Relaxed structures from a DFT study of an adlayer of (CH3)3CN on Mo(111)

They can include metastable forms and reference structures, such as a clean host or a free molecule. Learned potentials proposed many of the starting structures, and made any amorphous part.

A slab (C28H63Mo84N7), relaxed in rev-vdW-DF2 with the first 42 atoms held:
182
Lattice="11.7814 0 0 -5.8907 10.203 0 0 0 30" pbc="T T F"
Mo 9.257 0.486 6
Mo 1.683 1.943 6
Mo 5.891 3.401 6
Mo -1.683 4.859 6
Mo 2.525 6.316 6
Mo 6.732 7.774 6
Mo -0.841 9.231 6
Mo 6.732 0.972 6.909
Mo -0.841 2.429 6.909
Mo 3.366 3.887 6.909
Mo 7.574 5.344 6.909
Mo 0 6.802 6.909
Mo 4.208 8.26 6.909
Mo -3.366 9.717 6.909
Mo 0 0 7.818
Mo 4.208 1.458 7.818
Mo 8.415 2.915 7.818
Mo 0.842 4.373 7.818
Mo 5.049 5.83 7.818
Mo -2.525 7.288 7.818
Mo 1.683 8.745 7.818
Mo 9.257 0.486 8.727
Mo 1.683 1.943 8.727
Mo 5.891 3.401 8.727
Mo -1.683 4.859 8.727
Mo 2.525 6.316 8.727
Mo 6.732 7.774 8.727
Mo -0.841 9.231 8.727
Mo 6.732 0.972 9.636
Mo -0.841 2.429 9.636
Mo 3.366 3.887 9.636
Mo 7.574 5.344 9.636
Mo 0 6.802 9.636
Mo 4.208 8.26 9.636
Mo -3.366 9.717 9.636
Mo 0 0 10.545
Mo 4.208 1.458 10.545
Mo 8.415 2.915 10.545
Mo 0.842 4.373 10.545
Mo 5.049 5.83 10.545
Mo -2.525 7.288 10.545
Mo 1.683 8.745 10.545
Mo 9.25 0.485 11.462
Mo 1.685 1.939 11.459
Mo 5.887 3.394 11.463
Mo -1.683 4.874 11.47
Mo 2.514 6.333 11.463
Mo 6.731 7.772 11.464
Mo -0.834 9.226 11.487
Mo 6.716 0.946 12.336
Mo -0.848 2.449 12.361
Mo 3.373 3.898 12.351
Mo 7.588 5.339 12.374
Mo -0.013 6.805 12.404
Mo 4.192 8.255 12.382
Mo -3.351 9.717 12.375
Mo 8.396 2.909 13.245
Mo 0.855 4.379 13.248
Mo 4.214 1.437 13.32
Mo 5.023 5.835 13.267
Mo -2.538 7.29 13.295
Mo 1.706 8.783 13.349
Mo 5.865 10.184 13.271
Mo 9.3 0.472 14.178
Mo 1.684 1.919 14.172
Mo 5.94 3.372 14.151
Mo 2.496 6.369 14.227
Mo 6.688 7.817 14.17
Mo -0.747 9.192 14.345
Mo -1.745 4.867 14.406
Mo -0.729 2.296 15.021
Mo -3.549 9.753 15.037
Mo 6.778 0.947 15.079
Mo 3.364 3.848 15.054
Mo 0.173 6.88 15.092
Mo 7.463 5.43 15.168
Mo 4.177 8.338 15.162
Mo 8.593 3.024 15.697
Mo 0.754 4.306 15.668
Mo 4.926 5.817 15.746
Mo -2.498 7.454 15.681
Mo 4.203 1.328 15.888
Mo 0.005 0.167 16.319
N -1.312 3.934 16.365
N -1.852 9.475 16.354
H 9.421 1.476 16.59
Mo 1.811 8.685 16.671
N 7.261 0.426 16.911
N 3.739 2.91 16.87
N 6.5 5.702 16.941
H -0.69 6.511 16.855
H 7.22 3.58 16.988
H 5.33 8.059 17.008
H 0.877 5.565 17.274
H -3.95 7.737 17.254
H -2.964 5.825 17.414
H 5.86 2.709 17.505
H 2.931 5.38 17.47
C -0.204 5.738 17.525
H 1.374 3.779 17.616
C 9.102 1.557 17.682
C 6.922 2.805 17.748
C -1.191 4.596 17.702
H 4.086 6.915 17.732
H -3.921 9.774 17.781
H 9.581 0.608 17.949
C 7.631 1.461 17.934
H 4.651 4.996 17.862
C 5.051 7.4 17.886
C -1.78 9.506 17.881
H 2.873 0.992 18.131
H 5.183 1.183 18.115
C 6.312 6.539 18.144
H -2.001 7.341 18.056
N 0.029 0.308 18.205
H 1.56 2.143 18.211
H 9.59 2.361 18.207
C 3.371 3.401 18.2
C 3.611 4.883 18.182
C -2.506 5.165 18.166
H 8.572 4.349 18.327
C 7.403 7.567 18.264
C -3.061 10.124 18.332
C 1.904 3.168 18.365
H -0.073 6.294 18.442
H -0.404 8.005 18.444
N 1.879 8.046 18.398
H 0.237 9.905 18.444
C 5.156 0.167 18.512
C -1.48 8.17 18.516
H -4.817 8.524 18.507
H -0.341 2.754 18.563
H 4.856 8.156 18.646
H 7.018 3.377 18.682
C -0.788 3.695 18.888
H -3.622 7.317 19.002
H -2.37 5.69 19.123
H 3.509 5.346 19.166
H 1.607 3.526 19.349
C 7.498 1.157 19.434
H 1.542 5.524 19.425
H -3.199 9.966 19.406
C 4.056 2.872 19.49
H 5.145 2.951 19.469
H -1.669 3.473 19.505
H 5.59 4.938 19.539
C 6.301 5.76 19.487
H 7.802 0.132 19.62
H 4.886 0.249 19.577
H -0.11 4.233 19.554
H -1.771 8.19 19.58
C 0.031 0.315 19.739
H 3.785 1.845 19.733
H 7.301 5.355 19.684
H 3.778 10.175 19.733
H 6.506 1.331 19.855
C 1.846 7.664 19.87
H 8.181 1.831 19.968
H 10.127 1.642 20.069
H 3.865 6.798 20.101
C 10.395 0.601 20.241
H 0.135 6.309 20.209
C 1.233 6.271 20.154
H 5.801 8.317 20.153
H 1.948 1.347 20.265
H 3.696 3.501 20.32
H 6.076 6.448 20.315
H 0.507 2.384 20.386
H 3.78 8.547 20.357
H 0.099 8.944 20.409
C 0.885 1.369 20.505
C 3.251 7.609 20.495
H -4.372 8.995 20.452
C 6.335 9.203 20.486
C 1.044 8.598 20.83
H 1.578 5.938 21.146
H 1.625 9.462 21.167
H 10.321 0.418 21.326
H 6.076 9.345 21.545
H 0.791 1.131 21.576
H 3.144 7.448 21.58
H 0.811 8.012 21.733

A slab (C28H63Mo84N7), relaxed in rev-vdW-DF2 with the first 42 atoms held:
182
Lattice="11.7814 0 0 -5.8907 10.203 0 0 0 30" pbc="T T F"
Mo 9.257 0.486 6
Mo 1.683 1.943 6
Mo 5.891 3.401 6
Mo -1.683 4.859 6
Mo 2.525 6.316 6
Mo 6.732 7.774 6
Mo -0.841 9.231 6
Mo 6.732 0.972 6.909
Mo -0.841 2.429 6.909
Mo 3.366 3.887 6.909
Mo 7.574 5.344 6.909
Mo 0 6.802 6.909
Mo 4.208 8.26 6.909
Mo -3.366 9.717 6.909
Mo 0 0 7.818
Mo 4.208 1.458 7.818
Mo 8.415 2.915 7.818
Mo 0.842 4.373 7.818
Mo 5.049 5.83 7.818
Mo -2.525 7.288 7.818
Mo 1.683 8.745 7.818
Mo 9.257 0.486 8.727
Mo 1.683 1.943 8.727
Mo 5.891 3.401 8.727
Mo -1.683 4.859 8.727
Mo 2.525 6.316 8.727
Mo 6.732 7.774 8.727
Mo -0.841 9.231 8.727
Mo 6.732 0.972 9.636
Mo -0.841 2.429 9.636
Mo 3.366 3.887 9.636
Mo 7.574 5.344 9.636
Mo 0 6.802 9.636
Mo 4.208 8.26 9.636
Mo -3.366 9.717 9.636
Mo 0 0 10.545
Mo 4.208 1.458 10.545
Mo 8.415 2.915 10.545
Mo 0.842 4.373 10.545
Mo 5.049 5.83 10.545
Mo -2.525 7.288 10.545
Mo 1.683 8.745 10.545
Mo 9.242 0.477 11.462
Mo 1.692 1.94 11.451
Mo 5.89 3.394 11.465
Mo -1.68 4.874 11.463
Mo 2.515 6.335 11.465
Mo 6.73 7.764 11.463
Mo -0.837 9.233 11.492
Mo 3.388 3.902 12.348
Mo 6.708 0.945 12.357
Mo -0.841 2.442 12.352
Mo 7.583 5.337 12.362
Mo -0.023 6.824 12.406
Mo 4.193 8.242 12.377
Mo -3.348 9.719 12.374
Mo 8.398 2.895 13.235
Mo 0.871 4.386 13.232
Mo 5.867 10.173 13.239
Mo 4.215 1.462 13.332
Mo 5.031 5.827 13.293
Mo -2.538 7.294 13.303
Mo 1.677 8.788 13.351
Mo 9.291 0.464 14.166
Mo 1.705 1.94 14.155
Mo 5.926 3.352 14.166
Mo 2.506 6.385 14.235
Mo 6.685 7.795 14.17
Mo -1.731 4.887 14.343
Mo -0.772 9.254 14.397
Mo -0.711 2.288 14.955
Mo -3.556 9.776 15.016
Mo 6.78 0.941 15.14
Mo 3.378 3.888 15.099
Mo 7.504 5.345 15.127
Mo 0.137 6.918 15.088
Mo 4.171 8.303 15.109
Mo 0.802 4.356 15.624
Mo 8.641 2.971 15.676
Mo -2.547 7.505 15.719
Mo 5.015 5.844 15.815
Mo 4.154 1.451 15.969
N -1.312 3.921 16.239
Mo 5.83 10.17 16.226
N -1.901 9.536 16.362
H 9.691 1.598 16.834
H -1.059 6.423 16.82
Mo 1.836 8.62 16.805
H 0.736 5.976 16.922
H -4.321 7.956 16.949
N 7.392 0.367 16.955
N 3.666 3.1 16.966
N 6.612 5.49 16.96
H 7.677 3.61 17.184
H 4.976 7.437 17.235
H 6.163 2.734 17.334
H 3.27 5.637 17.363
C -0.304 5.812 17.392
H 0.979 3.291 17.546
C -0.922 4.425 17.586
H -3.133 6.686 17.621
H 2.515 0.983 17.722
C 7.176 2.76 17.735
C -4.006 7.334 17.828
C 9.279 1.392 17.854
H 1.803 4.905 17.91
C -1.859 9.697 17.877
H 9.629 0.365 17.965
C 7.79 1.395 17.98
H 4.93 1.548 17.968
H 8.823 4.945 18.019
H -4.038 9.621 17.998
C 6.687 6.357 18.146
N 5.834 10.158 18.095
H -0.353 2.423 18.16
C 0.063 3.43 18.157
C 2.848 5.026 18.175
C 5.327 7.03 18.229
C 2.693 0.041 18.261
H 6.002 0.154 18.265
C 3.525 3.68 18.333
H -0.121 6.339 18.318
C 5.002 0.53 18.388
H 5.53 4.443 18.446
H -1.864 7.532 18.436
N 1.844 7.959 18.535
H 9.769 2.028 18.586
C -2.078 4.609 18.57
H 4.584 6.354 18.632
H -0.323 8.37 18.564
H 7.16 3.267 18.702
H -3.77 7.982 18.663
C -1.407 8.479 18.682
H 5.328 7.955 18.794
H 1.888 2.32 18.902
H 9.441 3.688 19.101
C 4.826 3.917 19.08
H 2.884 5.594 19.097
H 0.372 3.724 19.165
H 2.673 0.265 19.33
C 2.719 2.85 19.344
H -1.823 5.356 19.334
H 3.785 9.104 19.334
H 5.273 2.981 19.429
H 4.781 0.666 19.457
C 7.538 1.098 19.464
H 7.72 0.046 19.631
H 7.304 4.712 19.579
C 7.041 5.771 19.574
C 5.755 10.088 19.611
H 0.864 5.512 19.747
H -1.628 8.678 19.745
H 6.548 1.369 19.833
H 3.357 2.117 19.85
H 4.601 4.51 19.979
H 7.896 6.312 20.004
C 1.681 7.557 20.021
H 8.254 1.69 20.055
H -0.486 2.028 20.063
H 2.334 3.527 20.124
H -0.387 6.746 20.123
C 4.325 9.728 20.055
H 9.646 0.438 20.205
H 3.894 7.241 20.158
H 6.435 8.023 20.177
H 6.198 5.894 20.267
C 0.649 6.43 20.297
H -4.041 9.214 20.256
C 0.134 1.194 20.399
H 1.184 1.49 20.403
C -5.115 9.065 20.383
H 0.306 9.224 20.559
C 2.987 7.028 20.715
H 2.937 5.945 20.895
C 1.175 8.694 20.958
H 4.361 9.217 21.025
H 1.959 9.412 21.214
H -0.146 0.999 21.446
H 0.721 6.183 21.367
H 6.457 9.215 21.453
H 3.089 7.497 21.705
H 0.871 8.221 21.904

A slab (C28H63Mo84N7), relaxed in rev-vdW-DF2 with the first 42 atoms held:
182
Lattice="11.7814 0 0 -5.8907 10.203 0 0 0 30" pbc="T T F"
Mo 9.257 0.486 6
Mo 1.683 1.943 6
Mo 5.891 3.401 6
Mo -1.683 4.859 6
Mo 2.525 6.316 6
Mo 6.732 7.774 6
Mo -0.841 9.231 6
Mo 6.732 0.972 6.909
Mo -0.841 2.429 6.909
Mo 3.366 3.887 6.909
Mo 7.574 5.344 6.909
Mo 0 6.802 6.909
Mo 4.208 8.26 6.909
Mo -3.366 9.717 6.909
Mo 0 0 7.818
Mo 4.208 1.458 7.818
Mo 8.415 2.915 7.818
Mo 0.842 4.373 7.818
Mo 5.049 5.83 7.818
Mo -2.525 7.288 7.818
Mo 1.683 8.745 7.818
Mo 9.257 0.486 8.727
Mo 1.683 1.943 8.727
Mo 5.891 3.401 8.727
Mo -1.683 4.859 8.727
Mo 2.525 6.316 8.727
Mo 6.732 7.774 8.727
Mo -0.841 9.231 8.727
Mo 6.732 0.972 9.636
Mo -0.841 2.429 9.636
Mo 3.366 3.887 9.636
Mo 7.574 5.344 9.636
Mo 0 6.802 9.636
Mo 4.208 8.26 9.636
Mo -3.366 9.717 9.636
Mo 0 0 10.545
Mo 4.208 1.458 10.545
Mo 8.415 2.915 10.545
Mo 0.842 4.373 10.545
Mo 5.049 5.83 10.545
Mo -2.525 7.288 10.545
Mo 1.683 8.745 10.545
Mo 9.245 0.477 11.451
Mo 1.69 1.943 11.454
Mo 5.885 3.387 11.458
Mo -1.67 4.879 11.467
Mo 2.516 6.336 11.47
Mo 6.726 7.777 11.474
Mo -0.84 9.231 11.49
Mo 6.707 0.946 12.339
Mo -0.834 2.455 12.34
Mo 3.374 3.89 12.362
Mo 7.567 5.35 12.38
Mo -0.004 6.816 12.403
Mo 4.207 8.264 12.396
Mo -3.37 9.714 12.391
Mo 8.407 2.883 13.226
Mo 5.001 5.815 13.237
Mo 4.206 1.453 13.332
Mo 0.885 4.383 13.26
Mo -2.518 7.307 13.295
Mo 1.694 8.761 13.348
Mo 5.849 10.194 13.259
Mo 9.274 0.495 14.161
Mo 1.715 1.953 14.186
Mo 5.895 3.363 14.159
Mo -1.691 4.898 14.328
Mo 2.526 6.36 14.266
Mo 6.637 7.878 14.344
Mo -0.775 9.212 14.386
Mo -0.734 2.316 14.964
Mo 7.541 5.271 14.961
Mo -3.55 9.827 15.001
Mo 6.757 0.925 15.08
Mo 0.131 6.877 15.109
Mo 3.409 3.858 15.231
Mo 4.086 8.44 15.165
Mo 8.583 2.995 15.683
Mo 0.83 4.309 15.674
Mo 5.011 5.921 15.676
Mo -2.716 7.398 15.684
Mo 4.245 1.406 15.959
Mo -0.064 0.217 16.291
N -1.316 3.908 16.253
N 7.048 6.883 16.273
N -1.925 9.471 16.275
H 9.289 1.34 16.617
Mo 1.633 8.591 16.716
H 6.979 3.077 16.79
H -0.836 6.428 16.793
N 7.112 0.295 16.934
H 4.125 7.275 16.951
N 3.895 3.009 17.079
H 5.492 4.577 17.063
H 0.921 5.722 17.073
C -0.175 5.725 17.398
C -0.962 4.436 17.599
C 6.341 6.715 17.592
H -4.153 9.157 17.572
H 2.282 0.616 17.724
C 9.04 1.324 17.715
C 5.016 7.488 17.673
H 5.178 8.58 17.666
C 6.971 2.598 17.815
H 0.891 3.373 17.773
H 7.048 4.774 17.833
H -2.941 5.174 17.8
C 6.073 5.237 17.778
H 3.677 5.493 17.797
C -2.043 9.383 17.781
H 9.525 0.369 17.939
H 5.889 2.573 17.924
H -2.324 7.2 17.878
C 7.572 1.24 17.972
C -3.438 9.804 18.086
N -0.108 0.346 18.2
H 4.774 1.122 18.161
H 2.146 4.838 18.203
H 9.542 2.122 18.25
H -0.455 2.441 18.321
C -0.066 3.462 18.315
H -0.016 6.24 18.336
H -0.689 7.836 18.301
C -1.761 8.017 18.359
C 4.781 0.085 18.526
H 1.89 2.22 18.483
C 3.724 3.426 18.519
C -2.183 4.725 18.454
C 3.188 4.846 18.523
N 1.579 7.976 18.454
H -0.107 9.886 18.457
H 7.393 3.243 18.587
H 4.485 7.229 18.596
H 5.548 5.15 18.721
H 9.194 3.81 18.901
H 8.023 6.329 18.9
C 7.159 6.985 18.864
H -4.303 8.009 18.956
C 2.676 2.544 19.159
H -3.637 9.784 19.163
H 0.153 3.808 19.334
H -1.939 5.411 19.279
C 7.367 0.893 19.443
H -2.081 7.996 19.414
H 3.255 5.277 19.527
H 4.468 0.123 19.582
H 3.141 1.649 19.566
H 5.752 3.816 19.65
H 1.819 10.079 19.607
C 11.583 0.332 19.737
C 4.801 3.293 19.693
H 1.266 5.445 19.666
H 6.537 6.732 19.733
H 6.342 0.985 19.79
H 5.306 8.36 19.812
H 9.428 0.302 19.879
H 5.022 2.246 19.908
C 1.459 7.652 19.939
H 10.108 1.937 20.049
H 2.241 3.094 19.999
H 7.957 1.587 20.054
H -0.217 6.245 20.246
H 3.534 6.972 20.215
C 10.253 0.873 20.273
C 0.883 6.25 20.283
H 3.296 8.721 20.353
H -0.417 8.771 20.389
C 5.82 9.131 20.371
H 1.837 0.831 20.503
H 0.688 2.208 20.504
H -4.912 8.848 20.503
C 0.796 1.129 20.618
H 4.27 3.676 20.579
C 2.851 7.75 20.573
C 0.552 8.559 20.841
H 1.019 9.497 21.146
H 1.158 6.024 21.326
H 10.234 0.773 21.369
H 5.381 9.161 21.38
H 0.527 0.898 21.659
H 2.774 7.649 21.668
H 0.362 7.996 21.767
